Relaxed structures: amorphous Ni66W19B15

A learned potential made each cell by melting and quenching, and DFT then relaxed it at 0 K.

A cell of the glass, with its volume free (B14Ni65W19), relaxed in r2SCAN:
98
Lattice="10.2218 0 0 0 10.2218 0 0 0 10.2218" pbc="T T T"
W 1.078 6.657 0.046
Ni 2.664 8.766 0.043
B 7.712 5.547 0.059
Ni 4.755 0.563 0.154
Ni 5.158 8.264 0.23
W 9.777 4.432 0.3
B 0.744 9.16 0.416
Ni 1.905 0.793 0.502
Ni 2.266 3.367 0.849
B 2.995 5.244 0.798
Ni 7.052 9.513 1.008
W 5.364 5.451 1.052
Ni 5.278 2.838 1.181
B 3.585 1.751 1.32
Ni 0.098 2.24 1.501
Ni 7.919 2.582 1.469
Ni 9.175 8.662 1.498
Ni 7.505 4.75 1.95
Ni 9.261 6.351 1.895
W 3.659 7.201 1.975
Ni 3.64 9.859 2.029
Ni 1.407 5.38 2.132
Ni 6.806 7.262 2.132
Ni 0.574 10.198 2.217
Ni 5.932 0.702 2.343
Ni 1.159 7.873 2.253
B 5.439 8.852 2.31
Ni 3.658 4.407 2.631
W 8.511 0.672 2.736
Ni 2.129 1.693 2.738
Ni 9.769 4.102 2.89
B 6.334 2.6 2.996
Ni 4.358 2.075 3.29
Ni 5.73 5.466 3.429
B 8.39 7.476 3.419
Ni 7.114 9.069 3.655
Ni 8.02 3 3.919
Ni 9.827 8.905 3.916
W 2.144 9.432 3.949
Ni 2.476 6.777 4.003
Ni 5.091 7.627 3.977
Ni 1.745 3.86 4.127
W 0.106 6.243 4.147
W 0.153 1.845 4.259
Ni 7.945 5.528 4.283
Ni 4.575 9.904 4.265
B 3.596 3.341 4.605
Ni 6.462 1.271 4.678
Ni 5.65 3.55 4.76
Ni 2.815 1.441 5.049
Ni 3.96 5.244 4.995
Ni 8.496 0.23 5.226
Ni 9.885 4.105 5.356
Ni 8.497 7.691 5.483
Ni 1.104 7.883 5.681
Ni 3.76 7.471 5.886
Ni 0.586 10.201 5.869
W 6.15 6.31 5.975
W 6.28 9.041 6.032
Ni 7.692 3.808 6.128
W 1.787 5.425 6.22
B 8.622 5.685 6.247
Ni 2.873 9.549 6.258
Ni 4.859 0.835 6.439
B 5.955 2.559 6.474
Ni 3.928 3.201 6.63
W 1.488 2.693 6.697
W 9.397 1.838 7.032
B 3.016 1.067 7.104
Ni 7.133 1.089 7.15
B 0.216 8.568 7.298
Ni 3.936 5.702 7.45
Ni 8.803 9.637 7.446
Ni 5.784 4.35 7.452
Ni 9.986 6.617 7.479
Ni 9.991 4.211 7.745
Ni 7.616 7.461 7.697
B 7.21 3.064 7.894
Ni 4.972 7.863 7.89
W 2.255 7.691 7.953
Ni 7.979 5.148 8.194
W 1.181 0.093 8.333
Ni 3.901 9.897 8.407
Ni 5.429 2.087 8.48
W 1.98 4.737 8.785
W 6.627 9.49 8.767
W 3.107 2.077 9.045
Ni 5.989 6.175 9.071
Ni 8.592 2.714 9.214
Ni 9.756 8.322 9.209
Ni 0.688 2.49 9.269
Ni 4.299 4.194 9.43
B 9.149 6.351 9.458
Ni 3.633 6.605 9.688
Ni 6.696 3.873 9.813
Ni 6.941 1.345 10.035
W 9.361 0.497 10.112
Ni 7.653 7.531 10.136

A cell of the glass, with its volume free (B16Ni67W19), relaxed in r2SCAN:
102
Lattice="10.3286 0 0 0 10.3286 0 0 0 10.3286" pbc="T T T"
W 6.885 9.751 0.036
Ni 9.342 5.724 0.242
B 5.191 6.362 0.176
Ni 2.344 9.46 0.287
W 10.117 0.222 0.399
B 1.7 4.133 0.52
Ni 3.569 2.883 0.801
B 7.611 2.874 0.767
Ni 3.275 5.405 0.778
Ni 4.726 8.532 0.87
Ni 4.66 0.68 1.014
W 9.897 3.044 1.06
W 0.207 7.752 1.05
Ni 6.837 7.242 1.282
Ni 1.972 1.176 1.504
Ni 5.879 2.832 1.605
Ni 7.627 4.734 1.611
Ni 7.771 1.041 1.744
Ni 2.558 7.554 1.664
Ni 0.876 5.451 1.816
Ni 8.671 9.008 1.918
Ni 5.239 5.413 1.966
Ni 6.288 9.499 2.436
Ni 1.1 9.473 2.473
B 3.6 1.79 2.709
Ni 1.846 3.294 2.711
Ni 8.953 6.583 2.712
W 3.693 9.777 2.858
W 10.001 1.346 3.015
B 6.766 6.104 2.984
Ni 7.816 2.919 3.143
Ni 2.992 5.713 3.109
Ni 5.017 7.562 3.106
B 6.244 4.197 3.247
Ni 4.262 3.581 3.274
W 9.958 4.297 3.519
W 5.765 1.344 3.55
B 3.123 7.675 3.562
Ni 1.96 0.922 3.832
W 0.892 7.187 3.82
B 9.047 8.284 3.946
Ni 8.091 10.218 3.853
Ni 7.175 7.632 4.18
Ni 7.757 5.11 4.429
Ni 5.098 5.526 4.424
Ni 10.326 9.661 4.511
Ni 2.383 9.09 4.825
W 5.483 9.474 4.942
Ni 0.799 2.58 4.991
W 2.595 4.377 5.041
W 3.701 1.896 5.204
Ni 8.752 2.927 5.265
Ni 3.133 6.868 5.334
W 6.261 3.319 5.436
Ni 9.301 6.819 5.408
Ni 7.218 0.992 5.63
Ni 0.319 4.789 5.928
Ni 8.274 9.02 5.93
B 1.109 6.717 5.988
B 6.657 7.818 6.111
Ni 1.723 0.579 6.184
Ni 9.669 0.909 6.284
B 4.3 5.693 6.381
Ni 6.284 5.834 6.388
Ni 0.237 8.882 6.65
Ni 3.96 10.156 6.627
B 9.955 2.978 6.795
Ni 4.14 3.756 6.866
Ni 8.463 4.657 6.98
Ni 5.493 1.656 7.148
Ni 4.866 7.807 7.081
Ni 1.693 2.974 7.162
W 2.432 8.303 7.267
Ni 2.332 5.69 7.351
Ni 7.905 2.161 7.504
W 6.612 9.787 7.626
Ni 10.314 6.582 7.68
Ni 7.694 7.131 7.695
B 9.187 8.269 7.84
Ni 6.352 3.893 7.946
Ni 3.454 1.823 8.291
Ni 4.761 5.673 8.368
Ni 9.061 10.08 8.4
W 1.441 0.277 8.514
Ni 10.003 1.98 8.522
W 0.296 4.323 8.705
B 8.725 5.656 8.662
B 4.65 3.348 8.753
W 4.382 9.852 8.993
Ni 2.872 4.208 9.11
Ni 0.566 8.428 9.094
Ni 5.951 7.765 9.246
Ni 8.266 3.767 9.399
W 3.356 7.384 9.453
Ni 5.798 1.889 9.557
Ni 7.076 5.801 9.668
Ni 8.108 1.448 9.785
Ni 8.544 8.032 9.815
Ni 1.52 2.363 9.852
Ni 1.333 6.146 9.856
B 3.061 1.055 10.118
Ni 5.41 4.298 10.219

A cell of the glass, with its volume free (B14Ni65W19), relaxed in r2SCAN:
98
Lattice="10.2103 0 0 0 10.2103 0 0 0 10.2103" pbc="T T T"
Ni 9.938 3.06 0.206
B 0.494 9.531 0.186
W 5.975 3.893 0.358
Ni 8.474 7.095 0.495
Ni 0.763 7.294 0.618
Ni 6.916 8.719 0.815
Ni 1.996 3.022 0.874
Ni 3.15 7.296 0.999
Ni 7.852 0.761 1.116
Ni 0.31 1.016 1.226
W 4.442 9.5 1.46
Ni 1.817 9.247 1.642
Ni 4.702 5.689 1.678
Ni 9.429 9.066 1.718
W 5.653 1.634 1.842
W 9.742 5.359 1.79
Ni 7.119 5.643 1.865
Ni 8.068 3.21 2.003
Ni 3.964 3.527 1.951
Ni 2.099 5.254 2.158
W 2.958 1.294 2.511
Ni 0.344 3.1 2.571
W 5.455 7.58 2.929
Ni 8.957 1.105 3.033
B 3.092 6.832 3.019
Ni 8.183 7.347 3.027
W 7.096 9.66 3.048
Ni 5.977 4.016 3.156
W 0.702 7.416 3.186
B 2.431 3.683 3.352
W 0.849 0.141 3.61
Ni 8.506 4.974 3.797
Ni 3.045 8.69 3.768
Ni 6.803 1.886 3.957
Ni 3.997 5.297 3.975
Ni 4.915 0.053 4.073
Ni 0.668 4.843 4.272
Ni 9.144 9.09 4.256
W 4.256 2.581 4.442
Ni 1.491 2.39 4.497
Ni 6.697 6.137 4.636
W 9.191 2.783 4.69
B 7.092 3.89 4.773
Ni 2.76 0.492 5.175
W 2.142 6.585 5.282
W 9.224 6.936 5.335
Ni 4.624 7.397 5.283
B 6.435 0.444 5.363
Ni 8.373 0.665 5.425
Ni 6.937 8.578 5.406
Ni 0.994 8.797 5.482
Ni 2.704 4.171 5.606
B 4.086 9.284 5.632
Ni 5.508 4.433 5.918
Ni 6.874 2.505 6.212
Ni 8.412 4.672 6.196
Ni 0.529 0.95 6.304
B 2.29 2.183 6.322
Ni 4.808 0.939 6.397
Ni 0.546 3.453 6.434
B 0.26 5.423 6.469
Ni 2.869 8.371 6.913
Ni 9.161 9.052 6.867
Ni 3.918 5.84 6.995
W 6.346 6.582 7.037
Ni 6.987 0.268 7.298
Ni 5.204 8.783 7.305
B 0.995 9.317 7.412
Ni 0.749 7.213 7.467
W 8.853 2.142 7.632
W 3.901 3.22 7.574
Ni 2.618 0.656 7.661
Ni 1.85 5.107 7.749
Ni 8.642 6.55 7.839
Ni 7.137 4.352 8.146
Ni 9.738 4.46 8.288
B 5.253 4.98 8.334
B 4.519 1.03 8.377
Ni 6.037 2.263 8.375
Ni 7.25 8.412 8.533
Ni 0.366 0.488 8.697
W 1.523 2.742 8.69
Ni 4.036 7.264 8.858
Ni 8.384 0.244 9.197
Ni 9.623 8.419 9.151
Ni 1.855 8.658 9.162
Ni 3.92 9.618 9.231
B 2.11 6.646 9.287
B 9.791 6.294 9.493
B 5.517 8.59 9.571
Ni 6 0.381 9.771
Ni 7.83 2.475 9.833
W 3.528 4.793 9.796
W 6.187 6.418 9.878
Ni 4.09 2.171 10.002
Ni 1.067 5.039 10.044
Ni 8.315 4.831 10.114
Ni 2.23 0.726 10.172

A cell of the glass, with its volume free (B16Ni67W19), relaxed in r2SCAN:
102
Lattice="10.3065 0 0 0 10.3065 0 0 0 10.3065" pbc="T T T"
W 0.908 8.319 0.204
B 4.842 7.297 0.28
Ni 8.246 3.995 0.422
B 3.895 0.517 0.507
Ni 5.779 1.352 0.617
Ni 8.21 1.594 0.678
Ni 0.318 1.947 0.733
Ni 2.765 4.11 0.684
Ni 9.22 6.368 0.696
Ni 7.508 8.154 0.806
W 6.388 5.666 0.901
W 0.346 4.449 1.117
Ni 3.122 8.202 1.053
Ni 1.97 0.345 1.277
B 8.432 9.979 1.316
B 0.001 10.181 1.471
Ni 3.843 6.091 1.597
B 4.732 4.323 1.675
Ni 6.476 9.992 1.849
W 3.801 2.217 2.063
Ni 1.342 6.59 2.07
Ni 5.415 7.787 2.248
W 6.534 3.074 2.252
B 8.086 4.847 2.253
W 9.54 8.29 2.38
Ni 4.027 9.871 2.367
Ni 1.526 2.948 2.67
Ni 7.535 6.656 2.794
W 9.18 3.021 2.907
Ni 1.551 9.01 2.866
Ni 8.168 0.747 3.051
Ni 0.25 0.834 3.222
Ni 3.37 4.41 3.152
Ni 9.655 5.662 3.182
Ni 5.431 5.59 3.411
Ni 5.362 1.149 3.561
Ni 7.472 8.817 3.553
B 5.535 9.347 3.582
Ni 2.539 0.814 3.745
W 3.273 7.313 3.787
Ni 1.443 5.013 4.218
Ni 0.595 7.3 4.308
Ni 7.556 4.817 4.444
Ni 7.112 2.312 4.605
Ni 5.188 3.555 4.638
Ni 0.376 2.972 4.829
W 9.69 9.414 4.85
Ni 8.5 7.233 4.928
Ni 2.814 2.92 4.989
W 5.907 7.448 5.022
Ni 4.236 9.691 5.001
Ni 6.676 10.187 5.221
Ni 8.958 1.271 5.328
B 8.701 3.316 5.253
Ni 1.887 9.069 5.295
W 3.662 5.324 5.516
B 2.927 1 5.623
B 5.983 5.156 5.731
W 9.741 5.241 5.839
Ni 1.011 0.98 5.94
W 5.012 1.592 6.079
Ni 1.616 6.514 6.204
Ni 3.639 7.764 6.328
Ni 7.256 3.702 6.678
Ni 1.463 4.167 6.659
Ni 9.971 7.861 6.765
Ni 7.666 8.739 6.837
B 0.944 9.603 7.012
W 7.71 6.315 7.114
Ni 7.273 1.179 7.15
Ni 3.024 10.158 7.179
W 9.787 2.589 7.253
Ni 5.218 6.261 7.306
W 5.359 9.272 7.35
Ni 2.761 2.321 7.437
Ni 9.37 10.292 7.432
Ni 4.81 3.788 7.462
Ni 2.853 5.461 7.953
Ni 1.848 8.074 7.987
Ni 1.023 0.88 8.522
Ni 8.995 4.502 8.535
W 0.333 6.169 8.484
B 0.162 8.983 8.513
W 4.863 1.266 8.646
B 8.731 1.389 8.846
Ni 6.608 4.868 8.838
Ni 3.932 7.735 8.837
B 3.33 3.681 8.922
Ni 7.057 2.571 9.014
Ni 8.763 7.995 8.99
Ni 1.11 3.715 9.07
Ni 6.358 7.48 9.096
W 7.184 10.061 9.294
B 7.999 6.185 9.456
Ni 2.823 9.823 9.495
B 9.543 2.802 9.577
Ni 4.44 5.554 9.575
Ni 2.767 1.981 9.936
Ni 9.614 10.192 9.928
Ni 2.136 6.238 10.098
Ni 5.015 3.4 10.168
Ni 5.089 9.287 10.29

A cell of the glass, with its volume free (B14Ni65W19), relaxed in r2SCAN:
98
Lattice="10.2361 0 0 0 10.2361 0 0 0 10.2361" pbc="T T T"
Ni 6.833 4.447 0.026
Ni 8.548 2.279 0.125
Ni 2.623 6.794 0.401
Ni 4.518 4.801 0.5
Ni 6.365 1.795 0.595
Ni 8.109 9.851 0.575
Ni 8.393 6.223 0.846
Ni 5.112 10.068 0.868
W 3.808 2.237 1.013
B 8.842 8.115 1.016
Ni 0.282 9.371 1.127
W 4.806 7.486 1.186
Ni 9.674 4.222 1.255
B 9.964 2.087 1.384
W 2.821 9.24 1.37
Ni 2.324 4.657 1.45
Ni 1.478 1.171 1.616
W 0.463 6.954 1.705
B 1.049 3.238 1.825
Ni 7.036 8.085 1.878
Ni 6.362 5.69 2.032
B 6.778 10.124 1.97
Ni 7.365 3.372 2.127
Ni 8.336 1.157 2.315
B 3.808 5.802 2.281
B 8.337 5.034 2.502
B 10.145 0.445 2.716
W 4.822 3.925 2.915
Ni 9.077 8.882 2.92
W 5.628 1.514 2.975
Ni 2.722 7.324 2.969
Ni 2.476 2.853 3.114
Ni 5.216 9.121 3.122
Ni 3.403 0.625 3.235
Ni 0.713 4.948 3.25
Ni 10.22 2.446 3.376
Ni 1.282 9.401 3.356
Ni 8.372 6.616 3.635
B 7.178 8.178 3.853
W 5.122 6.694 4.032
Ni 6.957 4.678 4.098
Ni 7.243 10.136 4.093
Ni 2.969 5.033 4.162
Ni 0.413 7.273 4.249
Ni 7.77 2.295 4.295
Ni 9.582 0.317 4.631
W 9.222 4.392 4.802
Ni 1.63 1.102 4.851
B 5.95 2.847 4.936
Ni 3.576 9.091 4.902
W 3.623 2.539 5.24
Ni 5.193 0.574 5.285
Ni 1.32 3.504 5.343
Ni 8.675 8.481 5.335
Ni 2.662 7.046 5.394
Ni 6.129 8.513 5.431
Ni 5.159 4.662 5.548
B 9.15 6.594 5.601
Ni 9.608 2.25 5.836
W 1.16 9.056 5.803
Ni 0.83 5.739 5.954
Ni 7.067 6.35 6.079
Ni 7.409 3.53 6.339
W 7.398 0.877 6.395
Ni 4.655 6.94 6.646
W 3.085 4.72 6.745
B 3.293 8.607 6.838
Ni 5.343 2.397 6.894
Ni 3.367 0.447 6.992
Ni 8.991 5.252 7.089
Ni 9.951 7.513 7.242
Ni 9.568 10.154 7.163
W 1.319 1.717 7.286
Ni 5.427 9.397 7.42
Ni 7.689 8.565 7.476
Ni 0.797 4.085 7.771
B 6.165 7.361 7.834
Ni 9.161 2.263 8.043
W 5.941 4.827 7.955
W 2.178 6.966 7.976
Ni 1.433 9.427 8.17
W 3.452 2.826 8.486
Ni 6.9 2.638 8.592
Ni 7.642 0.359 8.735
Ni 7.676 6.451 8.818
Ni 5.076 0.966 8.961
Ni 4.611 6.512 9.077
W 3.711 8.885 9.121
Ni 8.834 4.267 9.156
Ni 2.567 4.876 9.308
Ni 9.513 8.401 9.365
W 10.199 0.672 9.513
W 0.253 5.953 9.52
Ni 2.496 0.814 9.585
Ni 6.318 8.487 9.575
B 5.313 3.163 9.729
B 1.381 8.214 9.916
Ni 1.063 2.93 9.998

A cell of the glass, with its volume free (B16Ni67W19), relaxed in r2SCAN:
102
Lattice="10.3467 0 0 0 10.3467 0 0 0 10.3467" pbc="T T T"
Ni 1.259 6.655 0.204
B 4.214 9.342 0.206
Ni 2.299 4.447 0.282
Ni 7.298 8.668 0.367
Ni 4.509 7.48 0.684
W 0.162 1.036 0.775
Ni 6.592 2.926 0.798
Ni 10.189 4.706 0.777
Ni 2.241 9.192 0.818
Ni 3.682 0.754 0.947
B 0.943 3.108 0.887
B 2.994 6.185 1.114
Ni 8.011 0.47 1.258
Ni 8.8 2.866 1.532
W 4.904 4.882 1.454
Ni 7.776 5.3 1.501
W 9.818 8.952 1.548
B 8.223 7.343 1.647
B 4.767 2.383 1.775
Ni 5.576 9.537 1.847
Ni 2.695 2.724 1.914
Ni 6.339 7.132 2.021
Ni 9.994 6.542 2.068
Ni 1.547 7.862 2.636
Ni 6.299 1.318 2.691
Ni 1.879 5.225 2.663
Ni 0.449 2.757 2.773
W 1.535 0.237 2.877
Ni 3.809 6.732 2.899
Ni 3.584 9.068 2.939
Ni 6.923 3.652 3.046
Ni 3.897 1.09 3.279
W 9.234 0.907 3.396
B 5.389 8.106 3.403
W 7.705 9.118 3.419
B 8.816 3.258 3.54
Ni 4.48 3.361 3.529
Ni 8.314 6.747 3.692
Ni 10.106 4.756 3.751
B 0.562 6.543 3.766
W 5.841 5.639 3.886
Ni 2.104 3.111 4.304
Ni 5.459 10.02 4.407
B 5.545 1.871 4.473
W 0.021 8.881 4.491
Ni 7.517 2.17 4.732
Ni 3.58 5.201 4.791
Ni 2.015 7.18 4.929
Ni 2.552 9.703 4.983
Ni 8.027 4.654 5.146
Ni 0.758 0.945 5.266
Ni 9.862 2.932 5.27
W 4.407 7.816 5.331
W 3.516 1.766 5.607
Ni 5.685 3.691 5.619
Ni 9.973 6.315 5.554
Ni 6.849 6.782 5.645
Ni 8.444 0.2 5.698
Ni 1.4 4.728 5.776
Ni 8.643 8.171 6.029
B 5.015 5.628 6.18
Ni 5.945 1.327 6.389
W 6.484 9.159 6.473
B 1.343 6.516 6.662
B 1.875 0.23 6.805
Ni 4.171 10.068 6.763
W 7.837 2.99 7.019
Ni 3.671 4.103 6.979
W 1.578 2.602 7.121
Ni 3.268 6.448 7.069
Ni 2.03 8.512 7.1
Ni 10.179 9.584 7.119
Ni 9.855 4.426 7.237
Ni 9.602 1.577 7.281
W 8.086 6.04 7.6
B 4.036 8.27 7.602
Ni 5.611 6.984 7.656
Ni 6.016 4.679 7.789
Ni 10.298 7.029 7.877
Ni 4.082 1.934 8.027
Ni 7.321 0.386 8.109
Ni 1.645 5.143 8.288
Ni 7.766 8.276 8.398
Ni 0.71 0.736 8.734
Ni 6.268 2.528 8.738
B 2.951 3.594 8.787
Ni 5.436 9.007 8.931
W 3.019 10.306 8.879
B 10.173 5.387 9.174
Ni 0.198 3.212 9.274
W 4.104 5.543 9.321
Ni 3.029 7.786 9.254
W 0.671 8.72 9.375
W 8.166 4.3 9.542
Ni 8.501 1.865 9.609
Ni 9.002 9.891 9.551
B 5.917 4.292 9.799
Ni 2.228 2.085 9.858
Ni 6.541 6.324 9.856
Ni 9.053 6.881 10.103
W 5.958 0.672 10.244
Ni 4.369 2.939 10.222
